Relaxed crystal structures

HfTeSe4 (P2/m), relaxed in vdW-DF-cx:
{"group": "P2/m", "cell": {"a": 6.051, "b": 3.813, "c": 6.768, "beta": 90.76}, "sites": [["Hf", "1a", 0, 0, 0], ["Te", "1f", 0, 0.5, 0.5], ["Se", "2m", 0.2664, 0, 0.3184], ["Se", "2n", 0.259, 0.5, 0.8449]]}

Hf8GeTe7Se32 (C2/m), relaxed in vdW-DF-cx:
{"group": "C2/m", "cell": {"a": 18.007, "b": 15.14, "c": 12.1, "beta": 131.56}, "sites": [["Hf", "8j", 0.2489, 0.1234, 0.2468], ["Hf", "8j", 0.249, 0.3745, 0.2504], ["Ge", "2a", 0, 0, 0], ["Te", "2b", 0, 0.5, 0], ["Te", "2c", 0, 0, 0.5], ["Te", "2d", 0, 0.5, 0.5], ["Te", "4g", 0, 0.2454, 0], ["Te", "4h", 0, 0.2504, 0.5], ["Se", "4i", 0.1631, 0, 0.0368], ["Se", "4i", 0.1721, 0, 0.5416], ["Se", "4i", 0.3271, 0, 0.9566], ["Se", "4i", 0.3279, 0, 0.4577], ["Se", "8j", 0.0849, 0.1152, 0.2124], ["Se", "8j", 0.0905, 0.3733, 0.2246], ["Se", "8j", 0.0911, 0.1258, 0.7243], ["Se", "8j", 0.0924, 0.3761, 0.7272], ["Se", "8j", 0.1721, 0.25, 0.0418], ["Se", "8j", 0.1734, 0.2517, 0.543]]}

Hf8TaTe7Se32 (C2/m), relaxed in vdW-DF-cx:
{"group": "C2/m", "cell": {"a": 17.942, "b": 15.222, "c": 12.081, "beta": 131.81}, "sites": [["Hf", "8j", 0.2425, 0.123, 0.2425], ["Hf", "8j", 0.2491, 0.1258, 0.7479], ["Ta", "2a", 0, 0, 0], ["Te", "2b", 0, 0.5, 0], ["Te", "2c", 0, 0, 0.5], ["Te", "2d", 0, 0.5, 0.5], ["Te", "4g", 0, 0.2534, 0], ["Te", "4h", 0, 0.2528, 0.5], ["Se", "4i", 0.1591, 0, 0.0296], ["Se", "4i", 0.172, 0, 0.5404], ["Se", "4i", 0.3251, 0, 0.4547], ["Se", "4i", 0.3266, 0, 0.9554], ["Se", "8j", 0.0795, 0.1174, 0.2081], ["Se", "8j", 0.0904, 0.126, 0.724], ["Se", "8j", 0.0906, 0.3753, 0.2262], ["Se", "8j", 0.0954, 0.3766, 0.7283], ["Se", "8j", 0.172, 0.2507, 0.0409], ["Se", "8j", 0.1746, 0.253, 0.5446]]}

Hf8Te7Se32S (C2/m), relaxed in vdW-DF-cx:
{"group": "C2/m", "cell": {"a": 17.983, "b": 15.175, "c": 12.094, "beta": 131.6}, "sites": [["Hf", "8j", 0.2485, 0.1253, 0.7514], ["Hf", "8j", 0.2495, 0.3757, 0.7499], ["Te", "2a", 0, 0, 0], ["Te", "2b", 0, 0.5, 0], ["Te", "2c", 0, 0, 0.5], ["Te", "4g", 0, 0.2494, 0], ["Te", "4h", 0, 0.2557, 0.5], ["Se", "4i", 0.1717, 0, 0.0408], ["Se", "4i", 0.1738, 0, 0.5449], ["Se", "4i", 0.3283, 0, 0.9596], ["Se", "4i", 0.3413, 0, 0.4625], ["Se", "8j", 0.0831, 0.3868, 0.7097], ["Se", "8j", 0.0898, 0.1262, 0.724], ["Se", "8j", 0.0912, 0.3739, 0.2236], ["Se", "8j", 0.0937, 0.1229, 0.2283], ["Se", "8j", 0.1732, 0.2488, 0.0409], ["Se", "8j", 0.1731, 0.2501, 0.5439], ["S", "2d", 0, 0.5, 0.5]]}

Hf8GeTe7Se32 (C2/m), relaxed in LDA:
{"group": "C2/m", "cell": {"a": 17.746, "b": 14.988, "c": 11.805, "beta": 131.19}, "sites": [["Hf", "8j", 0.2489, 0.1233, 0.2467], ["Hf", "8j", 0.249, 0.3745, 0.2503], ["Ge", "2a", 0, 0, 0], ["Te", "2b", 0, 0.5, 0], ["Te", "2c", 0, 0, 0.5], ["Te", "2d", 0, 0.5, 0.5], ["Te", "4g", 0, 0.2451, 0], ["Te", "4h", 0, 0.2503, 0.5], ["Se", "4i", 0.163, 0, 0.0352], ["Se", "4i", 0.1717, 0, 0.5398], ["Se", "4i", 0.3284, 0, 0.4597], ["Se", "4i", 0.3277, 0, 0.9586], ["Se", "8j", 0.0854, 0.1148, 0.2141], ["Se", "8j", 0.0908, 0.3732, 0.226], ["Se", "8j", 0.0915, 0.1257, 0.7262], ["Se", "8j", 0.0926, 0.3759, 0.7286], ["Se", "8j", 0.1716, 0.2499, 0.0398], ["Se", "8j", 0.173, 0.2517, 0.5412]]}

Hf8SbTe7Se32 (C2/m), relaxed in LDA:
{"group": "C2/m", "cell": {"a": 17.749, "b": 15.066, "c": 11.762, "beta": 130.8}, "sites": [["Hf", "8j", 0.2489, 0.124, 0.2481], ["Hf", "8j", 0.2497, 0.3747, 0.2491], ["Sb", "2a", 0, 0, 0], ["Te", "2b", 0, 0.5, 0], ["Te", "2c", 0, 0, 0.5], ["Te", "2d", 0, 0.5, 0.5], ["Te", "4g", 0, 0.2487, 0], ["Te", "4h", 0, 0.2498, 0.5], ["Se", "4i", 0.1724, 0, 0.5414], ["Se", "4i", 0.1735, 0, 0.0411], ["Se", "4i", 0.328, 0, 0.4593], ["Se", "4i", 0.3283, 0, 0.9603], ["Se", "8j", 0.0913, 0.1247, 0.7268], ["Se", "8j", 0.0906, 0.3743, 0.7252], ["Se", "8j", 0.0924, 0.1253, 0.2274], ["Se", "8j", 0.0915, 0.3748, 0.2261], ["Se", "8j", 0.1717, 0.2498, 0.0396], ["Se", "8j", 0.1723, 0.2503, 0.542]]}

Hf8Te7Se33 (C2/m), no spin, relaxed in vdW-DF-cx:
{"group": "C2/m", "cell": {"a": 18.007, "b": 15.204, "c": 12.098, "beta": 131.53}, "sites": [["Hf", "8j", 0.2491, 0.1251, 0.751], ["Hf", "8j", 0.2497, 0.3754, 0.7497], ["Te", "2a", 0, 0, 0], ["Te", "2b", 0, 0.5, 0], ["Te", "2c", 0, 0, 0.5], ["Te", "4g", 0, 0.2496, 0], ["Te", "4h", 0, 0.2535, 0.5], ["Se", "4i", 0.172, 0, 0.0418], ["Se", "4i", 0.1733, 0, 0.5441], ["Se", "4i", 0.3281, 0, 0.9588], ["Se", "4i", 0.3357, 0, 0.4608], ["Se", "8j", 0.0862, 0.3817, 0.7158], ["Se", "8j", 0.0902, 0.1257, 0.7242], ["Se", "8j", 0.0911, 0.3743, 0.2237], ["Se", "8j", 0.0926, 0.1238, 0.2267], ["Se", "8j", 0.1728, 0.2492, 0.0416], ["Se", "8j", 0.1728, 0.25, 0.5435], ["Se", "2d", 0, 0.5, 0.5]]}

Hf8AsTe7Se32 (C2/m), relaxed in vdW-DF-cx:
{"group": "C2/m", "cell": {"a": 17.956, "b": 15.171, "c": 12.006, "beta": 131.22}, "sites": [["Hf", "8j", 0.2466, 0.1233, 0.2456], ["Hf", "8j", 0.2494, 0.3744, 0.251], ["As", "2a", 0, 0, 0], ["Te", "2b", 0, 0.5, 0], ["Te", "2c", 0, 0, 0.5], ["Te", "2d", 0, 0.5, 0.5], ["Te", "4g", 0, 0.2453, 0], ["Te", "4h", 0, 0.2509, 0.5], ["Se", "4i", 0.1656, 0, 0.0377], ["Se", "4i", 0.1718, 0, 0.5405], ["Se", "4i", 0.3274, 0, 0.4576], ["Se", "4i", 0.3271, 0, 0.9571], ["Se", "8j", 0.0875, 0.1197, 0.2186], ["Se", "8j", 0.091, 0.3745, 0.2257], ["Se", "8j", 0.0915, 0.1253, 0.7257], ["Se", "8j", 0.0918, 0.3755, 0.7263], ["Se", "8j", 0.1721, 0.2501, 0.041], ["Se", "8j", 0.173, 0.2513, 0.5425]]}

Hf8NbTe7Se32 (C2/m), relaxed in vdW-DF-cx:
{"group": "C2/m", "cell": {"a": 17.946, "b": 15.22, "c": 12.081, "beta": 131.82}, "sites": [["Hf", "8j", 0.2419, 0.1228, 0.2415], ["Hf", "8j", 0.249, 0.1258, 0.7479], ["Nb", "2a", 0, 0, 0], ["Te", "2b", 0, 0.5, 0], ["Te", "2c", 0, 0, 0.5], ["Te", "2d", 0, 0.5, 0.5], ["Te", "4g", 0, 0.2523, 0], ["Te", "4h", 0, 0.2529, 0.5], ["Se", "4i", 0.1605, 0, 0.0302], ["Se", "4i", 0.172, 0, 0.5403], ["Se", "4i", 0.325, 0, 0.4544], ["Se", "4i", 0.3267, 0, 0.9556], ["Se", "8j", 0.0805, 0.1181, 0.2099], ["Se", "8j", 0.0904, 0.3752, 0.2255], ["Se", "8j", 0.0905, 0.1258, 0.7243], ["Se", "8j", 0.095, 0.3764, 0.7278], ["Se", "8j", 0.1718, 0.2507, 0.0407], ["Se", "8j", 0.1746, 0.2529, 0.5449]]}

Hf8PTe7Se32 (C2/m), relaxed in vdW-DF-cx:
{"group": "C2/m", "cell": {"a": 17.948, "b": 15.133, "c": 12.047, "beta": 131.41}, "sites": [["Hf", "8j", 0.2471, 0.1231, 0.2465], ["Hf", "8j", 0.2488, 0.3744, 0.2512], ["P", "2a", 0, 0, 0], ["Te", "2b", 0, 0.5, 0], ["Te", "2c", 0, 0, 0.5], ["Te", "2d", 0, 0.5, 0.5], ["Te", "4g", 0, 0.2434, 0], ["Te", "4h", 0, 0.2509, 0.5], ["Se", "4i", 0.1584, 0, 0.0355], ["Se", "4i", 0.1719, 0, 0.5404], ["Se", "4i", 0.3266, 0, 0.9563], ["Se", "4i", 0.3278, 0, 0.4585], ["Se", "8j", 0.0837, 0.1134, 0.2112], ["Se", "8j", 0.0904, 0.3738, 0.2251], ["Se", "8j", 0.0912, 0.1259, 0.7248], ["Se", "8j", 0.0931, 0.3763, 0.7277], ["Se", "8j", 0.1725, 0.2498, 0.042], ["Se", "8j", 0.1734, 0.2517, 0.542]]}

Hf8SnTe7Se32 (C2/m), relaxed in vdW-DF-cx:
{"group": "C2/m", "cell": {"a": 18.054, "b": 15.197, "c": 12.124, "beta": 131.55}, "sites": [["Hf", "8j", 0.2495, 0.3748, 0.2498], ["Hf", "8j", 0.2499, 0.1242, 0.2474], ["Sn", "2a", 0, 0, 0], ["Te", "2b", 0, 0.5, 0], ["Te", "2c", 0, 0, 0.5], ["Te", "2d", 0, 0.5, 0.5], ["Te", "4g", 0, 0.2485, 0], ["Te", "4h", 0, 0.25, 0.5], ["Se", "4i", 0.1702, 0, 0.0396], ["Se", "4i", 0.1722, 0, 0.5427], ["Se", "4i", 0.3275, 0, 0.4562], ["Se", "4i", 0.3278, 0, 0.9571], ["Se", "8j", 0.0889, 0.1217, 0.2197], ["Se", "8j", 0.0909, 0.1254, 0.7241], ["Se", "8j", 0.091, 0.3742, 0.2244], ["Se", "8j", 0.0911, 0.3754, 0.7253], ["Se", "8j", 0.1718, 0.2502, 0.0416], ["Se", "8j", 0.173, 0.2511, 0.544]]}
